Relaxed surfaces of MoRu2 (Cmcm)

Miller indices refer to the conventional cell with roughly a = 8.2 Å, b = 4.7 Å, c = 4.4 Å. A slab's termination, or an adsorbate's site, needn't be the most stable one. Unless it was free, the lattice is the bulk crystal's, which may come from another functional.

A (001) slab with CO added as an adsorbate (CMo12ORu24), relaxed in RPBE with the first 18 atoms held:
38
Lattice="-7.199 4.1736 0 -7.199 -4.1736 0 0 0 21.1588" pbc="T T F"
Ru -6.394 -2.789 6.113
Ru -8.793 -1.385 6.113
Ru -3.994 -1.385 6.113
Mo -11.183 0 6.139
Mo -6.383 0 6.139
Mo -1.584 0 6.139
Ru -8.793 1.385 6.113
Ru -3.994 1.385 6.113
Ru -6.394 2.789 6.113
Ru -8.014 -2.779 8.159
Ru -10.414 -1.395 8.159
Ru -5.614 -1.395 8.159
Mo -12.845 0 8.192
Mo -8.046 0 8.192
Mo -3.246 0 8.192
Ru -10.414 1.395 8.159
Ru -5.614 1.395 8.159
Ru -8.014 2.779 8.159
Ru -6.381 -2.786 10.487
Ru -8.786 -1.404 10.48
Ru -3.98 -1.396 10.487
Mo -11.147 0.001 10.463
Mo -6.353 0.001 10.455
Mo -1.559 0.001 10.514
Ru -8.786 1.405 10.48
Ru -3.98 1.398 10.487
Ru -6.381 2.787 10.487
Ru -10.411 -1.378 12.531
Ru -5.613 -1.388 12.518
Mo -12.771 0.001 12.521
Mo -8.021 0.001 12.497
Ru -10.411 1.379 12.531
Ru -5.612 1.39 12.518
Ru -7.978 -2.765 12.62
Mo -3.276 0.001 12.562
Ru -7.978 2.766 12.62
C -1.455 0.001 13.92
O -2.355 0.001 14.78
